Relaxed point defects in Mg2TeSe (R3m)

Each is one defect in a periodic cell, named by the atoms that it adds and removes. Nearby atoms may have rearranged, and its site needn't be the most stable one. Unless it was free, the lattice is the bulk crystal's, which may come from another functional.

One interstitial Cu atom (CuMg48Se24Te24, charge +1), relaxed in r2SCAN+rVV10:
97
Lattice="4.3679 -12.609 -7.1566 8.7358 -10.0872 7.1566 -10.9197 -11.3481 0" pbc="T T T"
Se -2.176 -23.956 -4.603
Se -4.365 -20.165 -4.602
Se 0.001 -20.172 -4.59
Se -2.186 -16.39 -4.591
Se 2.182 -16.397 -4.598
Se 6.555 -16.406 -4.612
Se -0.01 -12.607 -4.597
Se 4.366 -12.607 -4.566
Se 2.171 -8.815 -4.613
Mg -4.342 -25.237 -3.94
Mg 0.005 -25.226 -3.864
Mg -6.557 -21.399 -3.938
Mg -2.181 -21.431 -3.877
Mg 2.181 -21.437 -3.854
Mg -0.007 -17.653 -3.862
Mg 4.367 -17.66 -3.873
Mg -4.373 -17.641 -3.866
Mg -2.195 -13.872 -3.86
Mg 2.156 -13.883 -3.924
Mg -0.009 -10.083 -3.876
Cu 4.371 -12.605 -1.172
Te 2.177 -28.999 -1.069
Te -0.023 -25.213 -1.076
Te 4.358 -25.217 -1.063
Te -2.159 -21.418 -1.091
Te 2.183 -21.441 -1.072
Te 6.547 -21.438 -1.069
Te 10.915 -21.433 -1.058
Te -4.366 -17.67 -1.075
Te 4.362 -17.682 -1.089
Te 0.016 -17.638 -1.072
Te 8.709 -17.634 -1.078
Te -6.548 -13.877 -1.073
Te -2.17 -13.868 -1.071
Te 2.161 -13.88 -1.096
Te 6.569 -13.884 -1.109
Te -4.37 -10.081 -1.074
Te -0.027 -10.078 -1.092
Te 4.362 -10.061 -1.106
Te -2.186 -6.305 -1.065
Te 2.188 -6.332 -1.077
Mg 4.368 -30.255 -0.015
Mg -0.015 -30.249 -0.024
Mg 2.172 -26.477 -0.006
Mg 6.545 -26.475 0
Mg -4.299 -22.652 0.023
Mg 0.007 -22.695 0.007
Mg 4.365 -22.698 0.005
Mg 8.728 -22.699 -0.008
Mg -2.171 -18.903 0.002
Mg 2.177 -18.931 0.009
Mg 6.548 -18.925 0.002
Mg 4.365 -15.218 0.03
Mg -8.73 -15.146 -0.023
Mg -4.365 -15.136 -0.012
Mg -6.548 -11.35 -0.016
Mg -2.201 -11.346 0.003
Mg 2.106 -11.303 0.033
Mg -4.369 -7.565 0.002
Mg -0.009 -7.562 0.002
Mg -2.191 -3.783 -0.009
Mg -2.126 -26.512 0.058
Mg -6.548 -18.839 0.056
Mg -0.067 -15.165 0.062
Se 2.178 -26.474 2.558
Se -0.003 -22.694 2.568
Se 4.365 -22.697 2.568
Se -2.181 -18.913 2.562
Se 2.177 -18.918 2.568
Se 6.545 -18.913 2.562
Se -4.362 -15.135 2.552
Se 0.004 -15.128 2.595
Se 4.365 -15.134 2.568
Se 8.726 -15.124 2.592
Se -2.187 -11.349 2.563
Se 2.179 -11.348 2.57
Se 6.552 -11.346 2.565
Se -0.001 -7.569 2.562
Se 4.37 -7.572 2.591
Mg 0.006 -27.732 3.296
Mg 2.183 -23.954 3.301
Mg -2.177 -23.946 3.319
Mg -4.353 -20.17 3.319
Mg -0.004 -20.177 3.314
Mg 4.361 -20.178 3.301
Mg -6.542 -16.386 3.295
Mg -2.188 -16.396 3.312
Mg 2.182 -16.407 3.317
Mg 6.547 -16.403 3.316
Mg -0.013 -12.603 3.321
Mg 4.366 -12.61 3.304
Mg 2.174 -8.823 3.315
Te -0.005 -20.176 6.098
Te 2.188 -16.388 6.092
Te 4.362 -12.609 6.082
Te 8.737 -12.611 6.099
Mg 8.732 -10.086 7.152

One interstitial N atom (Mg24NSe12Te12, charge -3), relaxed in r2SCAN+rVV10:
49
Lattice="-8.7358 2.5218 -7.1566 -2.1839 -8.8263 -7.1566 -10.9197 1.2609 7.1566" pbc="T T T"
Se -10.637 -6.133 -11.523
Mg -10.841 -3.701 -10.857
Te -4.328 -7.44 -8.475
Te -15.332 -3.791 -8.192
Te -6.599 -3.8 -8.23
Te -10.883 -3.467 -8.086
Mg -12.999 -4.985 -7.298
Mg -8.84 -5.106 -7.226
Mg -4.405 -5.088 -7.197
Mg -17.589 -5.028 -7.234
Mg -6.62 -1.254 -7.205
Mg -10.891 -0.559 -6.869
Mg -9.272 2.211 -6.855
N -10.859 1.282 -6.183
Se -13.093 -5.105 -4.723
Se -17.436 -5.022 -4.671
Se -19.624 -1.235 -4.674
Se -8.758 -5.054 -4.61
Se -4.378 -5.1 -4.628
Se -15.297 -1.266 -4.587
Se -6.611 -1.233 -4.634
Se -10.965 -1.509 -4.402
Se -13.332 2.606 -4.408
Mg -10.896 1.272 -4.242
Mg -15.274 -6.313 -4.004
Mg -4.427 -2.549 -3.979
Mg -17.484 -2.524 -3.865
Mg -10.93 -6.31 -3.815
Mg -6.61 -6.296 -3.832
Mg -13.138 -2.639 -3.84
Mg -8.758 -2.574 -3.829
Mg -15.4 1.292 -3.843
Mg -6.451 1.296 -3.703
Te -4.484 -2.58 -1.27
Te -19.537 1.239 -1.33
Te -10.807 1.327 -1.266
Te -15.296 1.225 -1.052
Te -11.133 -6.43 -1.046
Te -8.773 -2.551 -1.034
Te -13.141 -2.505 -1.05
Te -6.26 1.134 -0.937
Mg -10.97 -3.895 -0.08
Mg -12.979 0.078 -0.147
Mg -8.631 0.066 -0.144
Mg -6.542 -3.771 -0.011
Mg -3.728 -0.335 0.289
Se -13.134 -0.013 2.418
Se -8.776 0.042 2.432
Mg -10.917 -1.238 3.143

One interstitial N atom (Mg24NSe12Te12, charge -1), loosely relaxed in r2SCAN+rVV10:
49
Lattice="-8.7358 2.5218 -7.1566 -2.1839 -8.8263 -7.1566 -10.9197 1.2609 7.1566" pbc="T T T"
Se -10.907 -6.263 -11.624
Mg -10.851 -3.746 -10.842
Te -8.693 -7.364 -8.069
Te -4.451 -7.367 -8.124
Te -15.341 -3.851 -8.145
Te -10.88 -3.812 -8.008
Te -8.661 0.052 -7.986
Mg -17.537 -5.273 -7.249
Mg -4.858 -4.755 -7.052
N -6.581 -3.745 -7.127
Mg -10.882 -1.25 -7.059
Mg -2.282 -8.723 -7.045
Mg -13.111 -5.031 -7.049
Mg -8.336 -4.771 -6.951
Mg -6.576 -1.709 -6.937
Se -15.114 -1.268 -4.753
Se -17.407 -5.251 -4.703
Se -19.665 -1.27 -4.729
Se -13.087 -5.083 -4.487
Se -4.343 -5.047 -4.483
Se -10.875 -1.253 -4.478
Se -13.097 2.505 -4.511
Se -8.718 -5.044 -4.405
Mg -17.235 -2.698 -4.409
Se -6.514 -1.228 -4.397
Mg -10.893 -6.342 -3.777
Mg -6.514 -6.305 -3.765
Mg -13.049 -2.543 -3.805
Mg -4.323 -2.532 -3.79
Mg -15.265 1.173 -3.79
Mg -10.897 1.275 -3.758
Mg -15.247 -6.389 -3.745
Mg -8.684 -2.512 -3.735
Mg -6.525 1.311 -3.716
Te -18.118 -2.128 -2.005
Te -10.943 -6.324 -1.001
Te -13.347 -2.541 -1.042
Te -8.774 -2.457 -0.965
Te -4.294 -2.472 -1.025
Te -15.384 0.999 -1.014
Te -10.925 1.257 -0.97
Mg -6.505 -3.765 -0.132
Mg -11.072 -3.733 -0.103
Mg -13.088 -0.046 0.084
Mg -4.379 0.045 0.064
Mg -8.67 0.087 0.095
Se -13.009 -0.071 2.662
Se -8.696 -0.043 2.663
Mg -10.829 -1.382 3.503

One interstitial N atom (Mg24NSe12Te12, charge +1, atomic moments summing to 1.2 μB), loosely relaxed in r2SCAN+rVV10:
49
Lattice="-8.7358 2.5218 -7.1566 -2.1839 -8.8263 -7.1566 -10.9197 1.2609 7.1566" pbc="T T T"
Se -10.945 -6.32 -11.662
Mg -10.923 -3.802 -10.931
Te -8.648 -7.41 -8.102
Te -4.366 -7.404 -8.081
Te -10.732 -3.801 -8.118
Te -8.59 -0.091 -8.085
Te -15.314 -3.843 -7.971
N -6.601 -3.809 -7.341
Mg -17.498 -5.391 -7.156
Mg -8.742 2.511 -7.074
Mg -12.965 -5.04 -7.032
Mg -8.388 -4.852 -6.956
Mg -10.825 -1.285 -7.021
Mg -4.811 -4.859 -6.934
Mg -6.609 -1.725 -6.887
Mg -17.553 -2.547 -5.625
Se -15.353 -1.292 -4.679
Se -17.48 -5.038 -4.603
Se -19.689 -1.247 -4.64
Se -13.051 -5.051 -4.464
Se -8.679 -5.018 -4.405
Se -4.407 -5.031 -4.404
Se -10.929 -1.291 -4.444
Se -6.561 -1.29 -4.37
Se -13.122 2.515 -4.439
Mg -13.163 -2.525 -3.822
Mg -15.313 1.215 -3.805
Mg -6.567 1.287 -3.756
Mg -15.27 -6.262 -3.734
Mg -10.859 -6.274 -3.703
Mg -4.327 -2.502 -3.724
Mg -10.932 1.241 -3.744
Mg -6.554 -6.326 -3.627
Mg -8.753 -2.528 -3.622
Te -17.48 -2.401 -2.166
Te -13.456 -2.478 -1.034
Te -4.203 -2.441 -0.964
Te -15.426 0.956 -1.006
Te -10.899 1.256 -0.958
Te -10.83 -6.258 -0.855
Te -8.8 -2.539 -0.812
Mg -6.383 -3.696 -0.076
Mg -11.258 -3.636 -0.037
Mg -13.085 0.01 0.11
Mg -8.651 0.094 0.132
Mg -4.326 0.073 0.14
Se -13.074 0.025 2.678
Se -8.713 0.041 2.7
Mg -10.886 -1.255 3.416

One interstitial N atom (Mg24NSe12Te12, charge +3), loosely relaxed in r2SCAN+rVV10:
49
Lattice="-8.7358 2.5218 -7.1566 -2.1839 -8.8263 -7.1566 -10.9197 1.2609 7.1566" pbc="T T T"
Se -10.946 -6.321 -11.706
Mg -10.915 -3.873 -10.844
Te -8.667 -7.378 -8.09
Te -4.404 -7.383 -8.121
Te -10.722 -3.813 -8.086
Te -8.601 -0.121 -8.122
Te -15.41 -4.019 -8.024
N -6.415 -3.702 -7.268
Mg -12.983 -5.072 -7.107
Mg -8.285 -4.785 -7.14
Mg -10.895 -1.272 -7.098
Mg -8.829 2.467 -7.1
Mg -17.708 -5.171 -7.045
Mg -4.971 -5.125 -6.613
Mg -6.934 -1.743 -6.614
Mg -17.474 -2.517 -4.765
Se -15.24 -1.234 -4.786
Se -8.597 -4.965 -4.554
Se -17.507 -5.07 -4.515
Se -13.054 -5.056 -4.55
Se -19.702 -1.273 -4.521
Se -10.873 -1.256 -4.528
Se -13.081 2.553 -4.538
Se -4.374 -5.057 -4.22
Se -6.565 -1.262 -4.222
Mg -13.045 -2.528 -4.085
Mg -15.269 1.312 -4.092
Mg -10.802 -6.243 -3.93
Mg -15.241 -6.27 -3.786
Mg -10.934 1.254 -3.816
Mg -4.323 -2.499 -3.659
Mg -6.628 1.306 -3.689
Mg -6.594 -6.348 -3.627
Mg -8.788 -2.541 -3.621
Te -16.285 -1.833 -1.66
Te -13.475 -2.494 -1.162
Te -15.46 0.929 -1.168
Te -11.01 -6.364 -1.101
Te -10.96 1.24 -1.04
Te -9.003 -2.516 -0.864
Te -4.369 -2.521 -0.923
Mg -6.642 -3.838 -0.23
Mg -8.704 0.114 0.042
Mg -11.161 -3.932 0.104
Mg -13.071 0.029 0.115
Mg -4.367 0.032 0.05
Se -8.729 0.043 2.6
Se -13.095 0.013 2.659
Mg -10.877 -1.233 3.368

One interstitial N atom (Mg24NSe12Te12, charge -2, atomic moments summing to 0.7 μB), relaxed in r2SCAN+rVV10:
49
Lattice="-8.7358 2.5218 -7.1566 -2.1839 -8.8263 -7.1566 -10.9197 1.2609 7.1566" pbc="T T T"
Se -10.668 -6.13 -11.52
Mg -10.857 -3.672 -10.839
Te -8.769 0.089 -8.325
Te -15.343 -3.858 -8.242
Te -6.646 -3.735 -8.222
Te -10.901 -3.495 -8.068
Mg -13.015 -5.019 -7.291
Mg -8.832 -5.108 -7.196
Mg -17.612 -5.033 -7.232
Mg -15.337 -1.328 -7.184
Mg -6.661 -1.188 -7.194
Mg -11.038 -0.701 -6.86
Mg -9.249 2.433 -6.85
N -10.846 1.263 -6.295
Se -13.071 -5.101 -4.712
Se -17.451 -5.015 -4.667
Se -8.725 -5.115 -4.586
Se -4.364 -5.09 -4.641
Se -15.276 -1.301 -4.609
Se -19.629 -1.195 -4.605
Se -6.603 -1.229 -4.627
Se -13.118 2.485 -4.549
Se -10.931 -1.501 -4.395
Mg -10.729 1.187 -4.259
Mg -15.27 -6.29 -4.026
Mg -4.41 -2.54 -4.003
Mg -6.546 -6.378 -3.884
Mg -17.481 -2.514 -3.855
Mg -15.282 1.255 -3.905
Mg -10.927 -6.323 -3.785
Mg -13.129 -2.641 -3.823
Mg -8.716 -2.62 -3.817
Mg -6.45 1.285 -3.703
Te -15.273 -6.092 -1.326
Te -4.537 -2.641 -1.284
Te -10.797 1.301 -1.26
Te -15.321 1.24 -1.104
Te -11.154 -6.385 -1.005
Te -8.793 -2.559 -1.024
Te -13.143 -2.477 -1.042
Te -6.29 1.131 -0.932
Mg -8.65 0.042 -0.084
Mg -12.998 0.107 -0.146
Mg -10.992 -3.849 -0.017
Mg -15.358 -3.73 -0.043
Mg -3.756 -0.335 0.058
Se -13.125 0.01 2.43
Se -8.727 0.012 2.506
Mg -10.927 -1.196 3.237

One interstitial N atom (Mg24NSe12Te12, atomic moments summing to 0.6 μB), loosely relaxed in r2SCAN+rVV10:
49
Lattice="-8.7358 2.5218 -7.1566 -2.1839 -8.8263 -7.1566 -10.9197 1.2609 7.1566" pbc="T T T"
Se -10.939 -6.277 -11.642
Mg -10.935 -3.755 -10.949
Te -8.659 -7.362 -8.084
Te -4.439 -7.367 -8.145
Te -15.249 -3.874 -8.102
Te -10.692 -3.773 -8.129
Te -8.656 0.07 -7.986
Mg -17.481 -5.298 -7.268
N -6.589 -3.699 -7.223
Mg -2.254 -8.696 -7.061
Mg -12.946 -5.027 -7.095
Mg -4.848 -4.774 -7.06
Mg -10.857 -1.245 -7.044
Mg -8.296 -4.82 -6.919
Mg -6.602 -1.635 -6.849
Se -17.447 -5.311 -4.71
Se -19.697 -1.266 -4.696
Se -15.277 -1.33 -4.67
Mg -17.447 -2.785 -4.603
Se -13.053 -5.074 -4.527
Se -4.4 -5.025 -4.5
Se -10.922 -1.287 -4.471
Se -13.119 2.487 -4.504
Se -8.694 -5.036 -4.4
Se -6.549 -1.263 -4.332
Mg -15.224 -6.367 -3.773
Mg -10.88 -6.325 -3.759
Mg -13.118 -2.556 -3.801
Mg -15.297 1.169 -3.797
Mg -10.926 1.247 -3.77
Mg -6.525 -6.337 -3.719
Mg -8.737 -2.521 -3.678
Mg -4.33 -2.524 -3.733
Mg -6.575 1.28 -3.728
Te -17.902 -1.967 -2.031
Te -10.884 -6.303 -0.973
Te -13.36 -2.531 -1.028
Te -4.302 -2.51 -0.969
Te -15.385 0.978 -1.011
Te -10.901 1.261 -0.981
Te -8.768 -2.454 -0.917
Mg -6.524 -3.789 -0.069
Mg -11.081 -3.707 -0.097
Mg -13.071 -0.03 0.093
Mg -4.354 0.029 0.07
Mg -8.652 0.105 0.106
Se -13.031 -0.063 2.672
Se -8.707 -0.021 2.673
Mg -10.852 -1.321 3.497

One interstitial N atom (Mg24NSe12Te12, charge +2, atomic moments summing to 0.6 μB), loosely relaxed in r2SCAN+rVV10:
49
Lattice="-8.7358 2.5218 -7.1566 -2.1839 -8.8263 -7.1566 -10.9197 1.2609 7.1566" pbc="T T T"
Se -10.966 -6.311 -11.685
Mg -10.949 -3.824 -10.899
Te -8.68 -7.36 -8.077
Te -4.431 -7.379 -8.119
Te -15.377 -4.005 -8.065
Te -10.745 -3.798 -8.12
Te -8.615 -0.075 -8.081
N -6.535 -3.652 -7.284
Mg -2.279 -8.812 -7.091
Mg -17.652 -5.278 -7.118
Mg -12.983 -5.063 -7.088
Mg -8.319 -4.764 -7.094
Mg -10.88 -1.285 -7.048
Mg -4.851 -4.891 -6.839
Mg -6.942 -1.706 -6.584
Mg -17.481 -2.536 -4.959
Se -15.21 -1.284 -4.766
Se -17.493 -5.094 -4.574
Se -19.697 -1.283 -4.563
Se -13.056 -5.068 -4.531
Se -8.649 -4.977 -4.516
Se -10.89 -1.284 -4.476
Se -13.091 2.534 -4.524
Se -4.405 -5.03 -4.356
Se -6.566 -1.248 -4.19
Mg -15.268 1.265 -4.075
Mg -13.06 -2.562 -3.864
Mg -15.241 -6.285 -3.762
Mg -10.833 -6.269 -3.848
Mg -10.938 1.237 -3.785
Mg -6.582 -6.329 -3.69
Mg -4.315 -2.511 -3.678
Mg -6.619 1.333 -3.688
Mg -8.782 -2.549 -3.577
Te -16.749 -1.686 -1.846
Te -15.406 0.812 -1.166
Te -10.949 -6.355 -1.028
Te -13.398 -2.608 -1.04
Te -10.968 1.235 -1.004
Te -4.295 -2.493 -0.939
Te -8.854 -2.537 -0.818
Mg -6.51 -3.847 -0.2
Mg -11.159 -3.819 0.026
Mg -13.018 -0.145 0.118
Mg -8.699 0.102 0.059
Mg -4.369 0.053 0.063
Se -8.725 0.02 2.629
Se -13.078 -0.001 2.668
Mg -10.877 -1.27 3.398
